Relaxed structures from a DFT study of P on Ga's site in GaAl7N8 (Cm)

They can include metastable forms and reference structures, such as a clean host or a free molecule. Learned potentials proposed many of the starting structures, and made any amorphous part.

A periodic cell (Al28Ga3N32P, charge +2), relaxed in r2SCAN:
64
Lattice="-5.0094 -6.2314 -5.3961 5.0094 -6.2314 5.3961 -5.0098 -6.2314 5.3975" pbc="T T T"
Al -5.022 -7.755 -2.681
N -4.392 -9.319 -1.868
Al -2.495 -9.334 -1.812
N -4.407 -6.229 -1.794
Al -2.5 -6.23 -1.804
Al -2.494 -3.125 -1.813
P -0.004 -12.462 0.001
N -6.98 -9.358 0.004
Ga -5.007 -9.336 -0.002
N -1.902 -9.341 -0.005
N -1.952 -6.229 -0.005
Ga 0.001 -6.23 0.001
N -1.902 -3.119 -0.006
N 0.54 -11.078 0.793
N 0.54 -1.382 0.795
Al -7.479 -10.93 0.886
N -4.353 -10.945 0.898
Al -2.472 -10.873 0.913
N 0.613 -7.853 0.928
Al -2.497 -7.78 0.909
Al -2.497 -4.679 0.909
N 0.613 -4.607 0.928
N -4.395 -7.74 0.956
N -6.919 -14.013 2.675
Al -5.001 -14.009 2.683
N -1.893 -14.018 2.696
N -6.92 -10.909 2.675
Al -5.002 -10.913 2.683
N -1.892 -10.903 2.696
Al -0.012 -10.936 2.713
Al -5.024 -7.817 2.72
N -1.915 -7.777 2.715
Al 0.001 -7.791 2.706
N -1.915 -4.682 2.715
Al 0.001 -4.669 2.707
N 0.617 -9.372 3.528
N -4.411 -15.569 3.591
Al -2.507 -15.574 3.591
N -4.391 -12.461 3.553
Al -2.5 -12.461 3.601
N -4.411 -9.353 3.591
Al -2.507 -9.348 3.592
Al -2.462 -6.23 3.622
N 0.631 -6.23 3.605
Al 2.523 -6.23 3.56
N -4.464 -6.229 3.803
Al -5.022 -15.567 5.361
N -1.911 -12.461 5.4
Al -0.003 -12.462 5.409
Al -5.022 -9.356 5.361
Ga 0.003 -9.355 5.394
N -1.97 -9.333 5.401
N -1.873 -6.23 5.395
Al 0.021 -6.229 5.388
N 3.314 -6.23 5.393
Al -2.501 -14.018 6.303
Al -2.501 -10.904 6.303
Al -2.471 -7.761 6.282
Al 2.538 -7.819 6.31
N 0.657 -7.745 6.294
N 0.614 -10.952 6.352
N -1.894 -14.018 8.105
N -1.894 -10.904 8.106
Al -0.014 -10.874 8.115

A periodic cell (Al28Ga3N32P), relaxed in r2SCAN:
64
Lattice="-5.0094 -6.2314 -5.3961 5.0094 -6.2314 5.3961 -5.0098 -6.2314 5.3975" pbc="T T T"
Al -4.999 -7.755 -2.728
N -4.392 -9.321 -1.869
Al -2.493 -9.362 -1.797
N -4.423 -6.23 -1.796
Al -2.518 -6.229 -1.791
N -6.756 -12.461 0.004
N -1.901 -9.372 0.01
N -6.98 -9.323 -0.016
Ga -5.037 -9.291 -0.009
N -1.951 -6.23 0.007
Ga 0.001 -6.23 0.002
N -1.901 -3.087 0.01
N 0.719 -11.036 0.832
N 0.719 -1.425 0.832
Al -7.36 -10.933 0.889
Al -2.613 -10.899 0.902
N 0.607 -7.866 0.899
Al -2.504 -7.796 0.905
N -4.397 -7.718 0.95
Al -2.503 -4.663 0.905
N 0.608 -4.594 0.899
N -4.507 -10.809 0.981
N -6.927 -14.02 2.731
Al -5.036 -14.041 2.735
N -1.889 -14.013 2.667
N -6.927 -10.902 2.731
Al -5.036 -10.882 2.735
N -1.889 -10.908 2.667
Al 0.011 -10.936 2.668
Al -4.997 -7.773 2.738
N -1.917 -7.815 2.692
Al -0.028 -7.814 2.665
N -1.917 -4.644 2.692
Al -0.028 -4.646 2.665
N 0.486 -6.23 3.447
N 0.618 -9.37 3.527
N -4.419 -15.596 3.614
Al -2.517 -15.561 3.581
N -4.389 -12.461 3.553
Al -2.49 -12.461 3.575
Al -2.517 -9.362 3.581
N -4.419 -9.327 3.614
Al 2.516 -9.329 3.599
Al -2.34 -6.23 3.63
Al 2.392 -6.23 3.576
N -4.282 -6.23 3.744
Al -5.002 -15.63 5.388
N -1.919 -12.461 5.391
Al -0.01 -12.461 5.403
N -1.971 -9.367 5.38
Ga -0.028 -9.4 5.387
Al -5.002 -9.292 5.388
P -4.927 -6.231 5.396
Al 0.276 -6.23 5.393
N 2.267 -6.23 5.383
Al -2.509 -14.015 6.305
N 0.613 -10.973 6.346
Al -2.509 -10.907 6.305
Al -2.35 -7.758 6.285
Al 2.397 -7.792 6.298
N 0.503 -7.882 6.377
N -1.889 -13.994 8.107
N -1.889 -10.928 8.107
Al 0.013 -10.918 8.134

A periodic cell (Al28Ga3N32P, charge +1, atomic moments summing to 0.7 μB), relaxed in r2SCAN:
64
Lattice="-5.0094 -6.2314 -5.3961 5.0094 -6.2314 5.3961 -5.0098 -6.2314 5.3975" pbc="T T T"
Al -5.02 -7.759 -2.7
N -4.394 -9.322 -1.866
Al -2.496 -9.351 -1.803
N -4.424 -6.23 -1.796
Al -2.517 -6.23 -1.798
Al -2.496 -3.108 -1.803
N -6.838 -12.461 0.002
N -1.909 -9.353 0.006
N -6.982 -9.341 -0.006
Ga -5.027 -9.315 -0.007
N -1.959 -6.23 0
Ga -0.008 -6.23 -0.003
N -1.909 -3.106 0.006
N 0.64 -11.041 0.822
N 0.64 -1.419 0.822
Al -7.42 -10.926 0.892
N -4.443 -10.892 0.93
Al -2.558 -10.889 0.908
N 0.604 -7.853 0.915
Al -2.506 -7.787 0.906
Al -2.506 -4.673 0.906
N 0.604 -4.607 0.915
N -4.403 -7.733 0.951
N -6.926 -14.017 2.705
Al -5.024 -14.022 2.708
N -1.899 -14.021 2.684
N -6.926 -10.905 2.705
Al -5.024 -10.9 2.708
N -1.899 -10.901 2.685
Al -0.011 -10.933 2.697
Al -5.021 -7.799 2.724
N -1.917 -7.796 2.702
Al -0.017 -7.803 2.688
N -1.917 -4.664 2.702
Al -0.017 -4.656 2.688
N 0.615 -9.369 3.53
N 0.547 -6.23 3.545
N -4.421 -15.581 3.599
Al -2.517 -15.569 3.587
N -4.394 -12.461 3.553
Al -2.499 -12.462 3.586
Al -2.517 -9.353 3.587
N -4.422 -9.341 3.6
Al -2.4 -6.23 3.619
Al 2.444 -6.23 3.575
N -4.358 -6.23 3.753
Al -5.021 -15.592 5.374
N -1.92 -12.461 5.395
Al -0.012 -12.461 5.406
Ga -0.018 -9.376 5.389
Al -5.021 -9.331 5.374
N -1.973 -9.349 5.39
P -4.898 -6.23 5.393
Al 0.09 -6.23 5.39
N 2.778 -6.23 5.392
Al -2.511 -14.017 6.301
N 0.606 -10.958 6.347
Al -2.51 -10.905 6.301
Al -2.411 -7.765 6.288
N 0.566 -7.8 6.326
Al 2.451 -7.802 6.303
N -1.9 -14.005 8.1
N -1.9 -10.917 8.101
Al -0.011 -10.892 8.121

A periodic cell (Al56Ga7N64P, charge +2), relaxed in r2SCAN:
128
Lattice="-10.0192 -6.2314 0.0014 10.0192 -6.2314 -0.0014 -0.0004 -6.2314 10.7936" pbc="T T T"
N 3.038 -9.357 0.002
N -6.878 -6.232 0.001
N 3.107 -6.231 0
Al 5.007 -6.231 -0.001
N 8.323 -6.232 -0.001
N 3.038 -3.106 0.002
N 0.548 -11.085 0.799
N 0.548 -1.378 0.799
Al -2.474 -10.873 0.922
Al 2.555 -10.931 0.891
N 0.613 -7.852 0.919
Al -7.464 -7.763 0.892
N -4.392 -7.765 0.923
Al -2.498 -7.789 0.911
Al 2.509 -7.788 0.908
Al 7.545 -7.822 0.921
N 5.665 -7.74 0.908
N -4.392 -4.698 0.922
Al -2.498 -4.674 0.911
Al 2.509 -4.675 0.908
N 5.665 -4.722 0.908
N 0.612 -4.61 0.92
Al -0.006 -13.998 2.722
Al -4.995 -10.911 2.698
N -1.886 -10.905 2.697
Al -0.006 -10.928 2.723
N 3.097 -10.912 2.683
N -6.923 -7.783 2.684
Al -5.005 -7.789 2.702
N -1.897 -7.793 2.699
Al -0.002 -7.79 2.701
N 3.123 -7.786 2.691
Al 5.024 -7.783 2.697
N 8.134 -7.79 2.696
Al -5.005 -4.674 2.701
N -1.898 -4.67 2.699
Al -0.002 -4.673 2.701
N 3.123 -4.678 2.691
N 0.632 -9.361 3.529
N 0.633 -3.102 3.528
Al -2.489 -12.463 3.608
N 0.602 -12.463 3.593
Al 2.507 -12.463 3.599
Al -7.486 -9.351 3.593
Al 7.508 -9.354 3.597
N -4.414 -9.349 3.591
Al -2.511 -9.34 3.598
Al 2.533 -9.344 3.592
N 5.605 -9.345 3.59
N -4.387 -6.231 3.556
Al -2.489 -6.231 3.598
N 0.601 -6.231 3.595
Al 2.509 -6.232 3.59
N 5.645 -6.231 3.556
N -1.892 -12.463 5.399
Al 0.013 -12.462 5.405
N 3.062 -12.463 5.392
Ga -10.013 -9.347 5.394
N -6.91 -9.348 5.397
Al -5.001 -9.348 5.396
N -1.945 -9.349 5.393
Ga 0.006 -9.347 5.393
N 3.109 -9.346 5.396
Al 5.018 -9.346 5.395
N 8.074 -9.346 5.392
Ga -5.004 -6.231 5.397
N -1.899 -6.231 5.399
Al 0.004 -6.231 5.397
N 3.057 -6.231 5.393
Ga 5.011 -6.231 5.392
Al -2.501 -14.016 6.301
N 0.622 -13.992 6.316
Al 2.518 -14.022 6.3
Al -7.506 -10.905 6.3
N -4.396 -10.872 6.321
Al -2.502 -10.909 6.301
N 0.622 -10.933 6.317
Al 2.518 -10.903 6.301
N 5.631 -10.871 6.322
Al 7.522 -10.907 6.293
N -4.388 -7.822 6.323
Al -2.497 -7.787 6.294
Al 2.514 -7.789 6.299
N 5.623 -7.821 6.319
N 0.617 -7.741 6.348
N 0.617 -4.721 6.348
Al -0.011 -17.104 8.109
Al -5.006 -14.019 8.095
N -1.892 -14.017 8.095
Al 0.006 -14.012 8.089
N 3.126 -14.022 8.098
N -6.925 -10.911 8.107
Al -5.007 -10.906 8.095
N -1.892 -10.909 8.096
Al 0.006 -10.913 8.09
N 3.126 -10.904 8.099
Al 5.026 -10.906 8.099
N 8.129 -10.905 8.102
Al -4.994 -7.788 8.1
N -1.89 -7.79 8.104
Al -0.011 -7.822 8.108
N 3.094 -7.783 8.106
Al -2.497 -15.566 8.986
N 0.602 -15.576 8.993
Al 2.507 -15.57 8.984
Al -7.452 -12.462 9.019
N -4.417 -12.463 8.991
Al -2.512 -12.463 8.983
N 0.628 -12.463 8.96
Al 2.523 -12.463 8.988
N 5.649 -12.463 9.015
Al 7.537 -12.463 8.955
Al -2.497 -9.36 8.986
Al 2.507 -9.355 8.984
N -4.389 -9.349 8.959
N 0.601 -9.349 8.993
N 5.631 -9.344 8.957
N 0.556 -6.231 9.196
N -1.894 -15.583 10.79
Al -0.009 -15.574 10.757
Ga 5.012 -15.573 10.79
Al -4.968 -12.463 10.793
N -1.957 -12.463 10.789
Ga -0.004 -12.463 10.79
Al -0.009 -9.352 10.758
Ga 5.013 -9.352 10.79
N -1.894 -9.343 10.79
P -0.003 -6.231 10.788

A periodic cell (Al56Ga7N64P), relaxed in r2SCAN:
128
Lattice="-10.0192 -6.2314 0.0014 10.0192 -6.2314 -0.0014 -0.0004 -6.2314 10.7936" pbc="T T T"
N -1.869 -9.375 0.014
N -6.804 -6.232 0.006
Al -4.915 -6.232 0.006
N -1.915 -6.232 0.003
Ga 0.047 -6.231 0.004
N 3.179 -6.231 0.007
Al 5.269 -6.232 0.004
N -1.869 -3.088 0.015
N 0.701 -11.034 0.842
N 0.701 -1.429 0.842
Al -2.6 -10.901 0.908
Al 2.611 -10.931 0.9
N 0.652 -7.853 0.922
Al -7.409 -7.763 0.902
N -4.349 -7.751 0.93
Al -2.459 -7.802 0.909
Al 2.576 -7.775 0.901
Al 7.419 -7.794 0.907
N -4.35 -4.712 0.929
Al -2.459 -4.661 0.909
Al 2.576 -4.687 0.901
N 0.652 -4.609 0.923
N 5.525 -7.866 0.99
N 5.525 -4.597 0.989
Al 0.011 -13.991 2.683
Al -5.033 -10.891 2.735
N -1.878 -10.909 2.676
Al 0.011 -10.934 2.683
N 3.147 -10.911 2.702
N -6.873 -7.784 2.704
Al -4.964 -7.791 2.708
N -1.869 -7.797 2.705
Al 0.03 -7.797 2.698
N 3.094 -7.787 2.729
Al 4.985 -7.804 2.734
N 8.141 -7.786 2.675
Al -4.964 -4.673 2.708
N -1.87 -4.667 2.705
Al 0.03 -4.665 2.698
N 3.095 -4.676 2.729
N 0.637 -9.374 3.538
N 0.637 -3.088 3.538
Al -2.485 -12.463 3.582
N 0.62 -12.463 3.59
Al 2.53 -12.463 3.595
Al -2.491 -9.353 3.591
Al 2.534 -9.355 3.598
N 5.624 -9.35 3.617
Al -7.485 -9.34 3.6
N -4.395 -9.344 3.618
Al 7.527 -9.341 3.59
N -4.356 -6.232 3.567
Al -2.46 -6.231 3.599
N 0.596 -6.231 3.607
Al 2.498 -6.232 3.608
N 5.639 -6.232 3.559
Ga -4.993 -12.462 5.4
N -1.887 -12.463 5.389
Al 0.017 -12.462 5.393
N 3.068 -12.463 5.396
Ga -10.006 -9.35 5.399
N 8.086 -9.351 5.395
N -6.904 -9.349 5.402
Al -4.99 -9.348 5.401
N -1.933 -9.344 5.396
Ga 0.013 -9.344 5.397
N 3.115 -9.345 5.401
Al 5.029 -9.345 5.4
Ga -4.991 -6.231 5.403
N -1.887 -6.231 5.405
Al 0.014 -6.231 5.41
N 3.069 -6.231 5.404
Al -2.476 -14.019 6.304
N 0.623 -13.989 6.315
Al 2.514 -14.025 6.301
Al -7.488 -10.905 6.313
N -4.371 -10.873 6.32
Al -2.476 -10.907 6.304
N 0.623 -10.936 6.315
Al 2.514 -10.901 6.301
N 5.639 -10.862 6.31
Al 7.531 -10.91 6.309
N -4.38 -7.832 6.311
Al -2.488 -7.785 6.31
Al 2.531 -7.789 6.311
N 5.648 -7.821 6.319
N 0.633 -7.743 6.353
N 0.633 -4.719 6.353
Al 0.011 -17.146 8.134
Al -4.966 -14.026 8.098
N -1.87 -14.026 8.102
Al 0.033 -14.018 8.103
N 3.097 -14.047 8.087
N -6.873 -10.904 8.101
Al -4.967 -10.899 8.098
N -1.87 -10.9 8.102
Al 0.033 -10.908 8.103
N 3.096 -10.879 8.088
Al 4.988 -10.89 8.073
N 8.142 -10.932 8.11
Al -5.031 -7.804 8.074
N -1.877 -7.763 8.112
Al 0.011 -7.78 8.134
N 3.147 -7.79 8.1
N 5.5 -12.463 8.87
Al -2.466 -15.595 9.004
N 0.606 -15.592 8.997
Al 2.509 -15.587 8.988
Al -7.382 -12.463 9.017
N -4.374 -12.463 8.989
Al -2.469 -12.463 8.991
N 0.664 -12.463 8.961
Al 2.587 -12.463 9.014
Al 7.403 -12.463 8.98
N 5.656 -9.353 8.956
N -4.363 -9.341 8.957
Al -2.466 -9.331 9.004
N 0.607 -9.333 8.997
Al 2.509 -9.338 8.988
N 0.721 -6.231 9.134
Al 0.032 -15.608 10.786
N 3.05 -15.6 10.783
Ga -5.017 -15.549 10.79
P -9.946 -12.463 10.793
N 7.296 -12.463 10.785
Ga -5.017 -9.376 10.79
Al 0.031 -9.318 10.787
N 3.05 -9.326 10.784

A periodic cell (Al56Ga7N64P, charge +1, atomic moments summing to 0.7 μB), relaxed in r2SCAN:
128
Lattice="-10.0192 -6.2314 0.0014 10.0192 -6.2314 -0.0014 -0.0004 -6.2314 10.7936" pbc="T T T"
N -1.882 -9.365 0.007
N -6.828 -6.232 0.002
Al -4.929 -6.231 0
N 3.117 -6.232 0.005
Al 5.053 -6.231 0.001
N -1.882 -3.098 0.008
N 0.659 -11.049 0.823
N 0.659 -1.414 0.823
Al -2.551 -10.898 0.91
Al 2.606 -10.927 0.896
N 0.626 -7.855 0.919
Al -7.414 -7.768 0.897
N -4.368 -7.762 0.925
Al -2.474 -7.798 0.909
Al 2.529 -7.784 0.907
N 5.583 -7.783 0.939
Al 7.469 -7.796 0.909
N -4.369 -4.7 0.925
Al -2.475 -4.665 0.909
Al 2.53 -4.679 0.907
N 5.583 -4.679 0.939
N 0.626 -4.607 0.92
Al 0.002 -13.995 2.698
Al -5.016 -10.902 2.713
N -1.881 -10.903 2.684
Al 0.002 -10.93 2.698
N 3.127 -10.91 2.694
N -6.892 -7.785 2.696
Al -4.98 -7.789 2.705
N -1.883 -7.796 2.703
Al 0.014 -7.794 2.699
N 3.109 -7.785 2.707
Al 5.004 -7.792 2.712
N 8.138 -7.791 2.683
Al -4.98 -4.674 2.705
N -1.883 -4.668 2.703
Al 0.013 -4.668 2.699
N 3.109 -4.679 2.707
N 0.637 -9.369 3.531
N 0.637 -3.093 3.53
Al -2.487 -12.463 3.587
N 0.614 -12.463 3.586
Al 2.523 -12.463 3.594
Al -7.484 -9.348 3.594
N -4.405 -9.347 3.602
Al -2.501 -9.349 3.592
Al 2.536 -9.347 3.592
N 5.614 -9.347 3.6
Al 7.518 -9.346 3.591
N -4.371 -6.231 3.563
Al -2.474 -6.232 3.597
N 0.595 -6.231 3.599
Al 2.5 -6.231 3.595
N 5.64 -6.231 3.555
Ga -4.999 -12.462 5.396
N -1.891 -12.463 5.388
Al 0.013 -12.463 5.395
N 3.06 -12.463 5.393
N -6.908 -9.35 5.396
N 8.08 -9.352 5.39
Ga -10.01 -9.348 5.394
Al -4.995 -9.347 5.398
N -1.94 -9.343 5.392
Ga 0.009 -9.346 5.393
N 3.112 -9.345 5.395
Al 5.024 -9.346 5.397
Ga -5.001 -6.231 5.399
N -1.892 -6.232 5.399
Al 0.009 -6.231 5.402
N 3.064 -6.232 5.393
Al -2.485 -14.019 6.298
N 0.625 -13.989 6.313
Al 2.518 -14.026 6.3
Al -7.492 -10.906 6.304
N -4.381 -10.871 6.318
Al -2.486 -10.907 6.298
N 0.625 -10.936 6.313
Al 2.518 -10.9 6.3
N 5.634 -10.869 6.317
Al 7.527 -10.91 6.301
N -4.385 -7.824 6.318
Al -2.492 -7.785 6.302
Al 2.527 -7.788 6.302
N 5.639 -7.822 6.316
N 0.629 -7.741 6.348
N 0.629 -4.721 6.348
Al 0.002 -17.128 8.118
Al -4.979 -14.026 8.094
N -1.883 -14.026 8.097
Al 0.017 -14.017 8.093
N 3.107 -14.031 8.094
N -6.891 -10.904 8.1
Al -4.98 -10.9 8.094
N -1.883 -10.9 8.097
Al 0.016 -10.909 8.092
N 3.107 -10.895 8.094
Al 5.004 -10.902 8.087
N 8.139 -10.925 8.102
Al -5.016 -7.793 8.088
N -1.881 -7.77 8.104
Al 0.001 -7.798 8.118
N 3.129 -7.792 8.099
Al -2.478 -15.588 8.995
N 0.606 -15.587 8.992
Al 2.51 -15.58 8.985
Al -7.389 -12.463 9.009
N -4.39 -12.463 8.986
Al -2.484 -12.463 8.983
N 0.638 -12.463 8.954
Al 2.54 -12.463 8.998
N 5.562 -12.463 8.964
Al 7.456 -12.463 8.982
N 5.646 -9.353 8.956
N -4.374 -9.341 8.958
Al -2.479 -9.338 8.995
N 0.605 -9.339 8.992
Al 2.51 -9.347 8.985
N 0.679 -6.232 9.148
Ga -5.009 -15.573 10.79
Al 0.009 -15.592 10.769
N 3.048 -15.589 10.789
P -9.899 -12.463 10.786
N -1.939 -12.463 10.792
Ga 0.018 -12.462 10.789
N 7.803 -12.463 10.791
Ga -5.009 -9.352 10.79
Al 0.009 -9.333 10.769
N 3.048 -9.337 10.789

A periodic cell (Al28Ga3N32P), relaxed in r2SCAN:
64
Lattice="-5.0094 -6.2314 -5.3961 5.0094 -6.2314 5.3961 -5.0098 -6.2314 5.3975" pbc="T T T"
Al -5.01 -7.736 -2.682
N -4.388 -9.315 -1.863
Al -2.493 -9.335 -1.796
N -4.414 -6.22 -1.761
Al -2.512 -6.224 -1.798
Al -2.516 -3.139 -1.813
Al -4.995 -12.455 -0.005
N -6.879 -12.441 0.016
Ga -4.995 -9.352 0.007
Al 0.021 -9.363 0.024
N -6.948 -9.35 -0.009
N -1.9 -9.335 -0.003
N -1.968 -6.241 0.006
Ga -0.013 -6.21 -0.007
N -1.956 -3.166 0.009
N -4.308 -10.961 0.883
Al -7.581 -10.904 0.902
Al -2.389 -10.904 0.903
N 0.606 -10.826 0.945
Al -2.514 -7.797 0.921
N 0.596 -7.789 0.917
Al -2.526 -4.703 0.924
N 0.592 -4.589 0.901
N 0.61 -1.449 0.893
N -4.413 -7.762 0.977
N -6.915 -14.013 2.696
Al -5.011 -14.017 2.709
N -1.894 -14.023 2.688
N -6.89 -10.918 2.691
Al -4.982 -10.948 2.654
N -1.869 -10.919 2.706
Al 0.029 -10.908 2.673
N -1.908 -7.782 2.72
Al 0 -7.794 2.699
N -1.909 -4.678 2.711
Al -0.006 -4.645 2.683
Al -5.057 -7.864 2.773
N -4.362 -9.438 3.543
Al 2.469 -6.249 3.533
N -4.414 -15.559 3.601
Al -2.511 -15.579 3.599
N -4.38 -12.477 3.555
Al -2.488 -12.459 3.595
Al -2.487 -9.371 3.585
N 0.604 -9.343 3.585
Al -2.461 -6.222 3.64
N 0.593 -6.215 3.589
N -4.393 -6.196 3.699
P -5.253 -6.938 4.994
Al -5.057 -9.318 5.298
N -1.917 -12.455 5.402
Al -0.009 -12.472 5.432
Ga -0.012 -9.359 5.412
N -1.97 -9.326 5.409
N 3.215 -6.283 5.363
Al -2.525 -14.026 6.276
Al -2.522 -10.893 6.297
Al 2.483 -7.852 6.313
N 0.616 -7.75 6.317
Al -2.475 -7.74 6.297
N 0.588 -10.953 6.374
N -1.947 -14.037 8.063
N -1.911 -10.911 8.108
Al -0.015 -10.88 8.153

A periodic cell (Al28Ga3N32P), relaxed in r2SCAN:
64
Lattice="-5.0094 -6.2314 -5.3961 5.0094 -6.2314 5.3961 -5.0098 -6.2314 5.3975" pbc="T T T"
Al -5.057 -7.695 -2.671
N -4.398 -9.302 -1.868
Al -2.501 -9.332 -1.813
Al -2.496 -6.231 -1.777
Al -2.501 -3.13 -1.812
N -4.371 -6.231 -1.697
N -6.974 -9.361 0.009
N -1.908 -9.351 0.003
Ga -5.015 -9.334 -0.018
N -1.937 -6.231 0.02
Ga 0.004 -6.231 0.011
N -1.908 -3.11 0.004
N -1.8 -12.462 0.054
Al -4.996 -6.231 0.059
P -0.248 -12.462 0.805
N 0.608 -10.965 0.822
N 0.607 -1.496 0.822
Al -7.485 -10.939 0.877
N -4.393 -10.943 0.902
Al -2.527 -10.859 0.946
N 0.615 -7.851 0.917
N -4.394 -7.78 0.93
Al -2.501 -7.786 0.926
Al -2.501 -4.676 0.925
N 0.615 -4.612 0.917
N -6.919 -14.005 2.684
Al -5.014 -14.018 2.691
N -1.948 -14.047 2.738
Al -0.048 -10.998 2.725
N -6.919 -10.919 2.684
Al -5.014 -10.906 2.691
N -1.948 -10.878 2.737
Al -4.995 -7.76 2.728
N -1.882 -7.788 2.713
Al 0.017 -7.8 2.708
N -1.882 -4.674 2.712
Al 0.017 -4.662 2.708
N 0.611 -9.391 3.528
N -4.395 -6.231 3.521
N -4.431 -15.569 3.583
Al -2.53 -15.605 3.607
N -4.406 -12.462 3.559
Al -2.517 -12.462 3.616
N -4.43 -9.356 3.583
Al -2.53 -9.319 3.607
Al -2.558 -6.231 3.596
N 0.669 -6.231 3.599
Al 2.597 -6.231 3.587
Al -5.016 -15.591 5.358
N -1.908 -12.462 5.418
Ga -0.005 -9.359 5.378
Al -5.017 -9.334 5.359
N -1.965 -9.332 5.405
N -1.872 -6.231 5.376
Al 0.012 -6.231 5.369
Al -2.499 -14.029 6.311
Al -2.499 -10.895 6.311
N 0.615 -10.913 6.326
Al -2.476 -7.754 6.273
Al 2.482 -7.834 6.342
N 0.616 -7.75 6.298
N -1.898 -14.034 8.102
N -1.897 -10.89 8.102
Al 0.014 -10.934 8.124

A periodic cell (Al28Ga3N32P, charge +2), relaxed in HSE06:
64
Lattice="-5.0094 -6.2314 -5.3961 5.0094 -6.2314 5.3961 -5.0098 -6.2314 5.3975" pbc="T T T"
Al -5.025 -7.752 -2.677
N -4.394 -9.317 -1.865
Al -2.495 -9.333 -1.813
N -4.409 -6.23 -1.79
Al -2.502 -6.229 -1.802
Al -2.495 -3.126 -1.812
N -6.975 -9.361 0.005
Ga -5.006 -9.338 -0.002
N -1.903 -9.339 -0.007
N -1.95 -6.23 -0.003
Ga -0.002 -6.23 0
N -1.903 -3.12 -0.006
N 0.543 -11.082 0.796
N 0.543 -1.375 0.794
Al -7.471 -10.934 0.886
N -4.351 -10.943 0.896
Al -2.469 -10.866 0.917
N 0.609 -7.852 0.923
Al -2.5 -7.78 0.91
Al -2.5 -4.68 0.91
N 0.609 -4.607 0.922
N -4.4 -7.744 0.954
N -6.921 -14.011 2.677
Al -5.002 -14.007 2.682
N -1.894 -14.019 2.698
N -6.921 -10.91 2.677
Al -5.001 -10.916 2.682
N -1.895 -10.904 2.699
Al -0.017 -10.939 2.721
Al -5.027 -7.824 2.718
N -1.914 -7.776 2.714
Al 0.003 -7.792 2.704
N -1.914 -4.682 2.714
Al 0.004 -4.668 2.703
N 0.615 -9.373 3.532
N -4.412 -15.566 3.591
Al -2.507 -15.576 3.592
N -4.393 -12.462 3.558
Al -2.499 -12.462 3.604
N -4.412 -9.356 3.591
Al -2.507 -9.346 3.591
Al -2.45 -6.229 3.625
N 0.637 -6.229 3.601
Al 2.529 -6.23 3.553
N -4.459 -6.231 3.798
Al -5.026 -15.569 5.358
N -1.914 -12.462 5.403
Al -0.006 -12.461 5.414
Al -5.026 -9.354 5.358
Ga 0.002 -9.353 5.394
N -1.968 -9.33 5.4
N -1.866 -6.229 5.395
Al 0.028 -6.231 5.387
N 3.31 -6.229 5.394
P 5.002 -6.228 5.39
Al -2.503 -14.021 6.3
Al -2.503 -10.902 6.3
Al -2.461 -7.757 6.281
Al 2.541 -7.824 6.313
N 0.659 -7.749 6.293
N 0.61 -10.946 6.352
N -1.896 -14.021 8.103
N -1.897 -10.902 8.102
Al -0.018 -10.867 8.116

A periodic cell (Al28Ga3N32P, charge +1, net moment 1 μB), relaxed in HSE06:
64
Lattice="-5.0094 -6.2314 -5.3961 5.0094 -6.2314 5.3961 -5.0098 -6.2314 5.3975" pbc="T T T"
Al -5.02 -7.757 -2.701
N -4.397 -9.32 -1.865
Al -2.497 -9.349 -1.803
N -4.424 -6.23 -1.795
Al -2.516 -6.23 -1.797
Al -2.497 -3.11 -1.803
N -6.835 -12.461 0.002
N -1.908 -9.353 0.005
N -6.98 -9.341 -0.006
Ga -5.027 -9.314 -0.007
N -1.955 -6.23 0.001
Ga -0.006 -6.23 -0.001
N -1.908 -3.106 0.005
N 0.641 -11.048 0.817
N 0.641 -1.411 0.817
Al -7.418 -10.926 0.892
N -4.446 -10.887 0.931
Al -2.558 -10.889 0.906
N 0.603 -7.853 0.912
Al -2.505 -7.788 0.906
Al -2.505 -4.672 0.906
N 0.603 -4.606 0.913
N -4.403 -7.734 0.951
N -6.926 -14.016 2.705
Al -5.024 -14.021 2.709
N -1.899 -14.021 2.684
N -6.926 -10.906 2.705
Al -5.024 -10.901 2.709
N -1.899 -10.902 2.684
Al -0.01 -10.934 2.695
Al -5.02 -7.798 2.725
N -1.917 -7.796 2.702
Al -0.017 -7.804 2.686
N -1.917 -4.663 2.702
Al -0.017 -4.656 2.687
N 0.613 -9.371 3.531
N 0.545 -6.23 3.542
N -4.422 -15.581 3.6
Al -2.516 -15.57 3.587
N -4.395 -12.461 3.556
Al -2.498 -12.461 3.587
Al -2.516 -9.353 3.587
N -4.422 -9.341 3.6
Al -2.397 -6.23 3.619
Al 2.443 -6.23 3.575
N -4.357 -6.23 3.76
Al -5.021 -15.594 5.374
N -1.92 -12.461 5.395
Al -0.013 -12.461 5.408
N -1.97 -9.35 5.39
Ga -0.018 -9.377 5.389
Al -5.021 -9.328 5.374
P -4.908 -6.23 5.392
Al 0.096 -6.23 5.391
N 2.76 -6.23 5.391
Al -2.509 -14.016 6.302
N 0.606 -10.957 6.347
Al -2.509 -10.906 6.302
Al -2.409 -7.765 6.288
N 0.564 -7.804 6.327
Al 2.452 -7.802 6.303
N -1.9 -14.006 8.102
N -1.9 -10.916 8.102
Al -0.01 -10.893 8.122
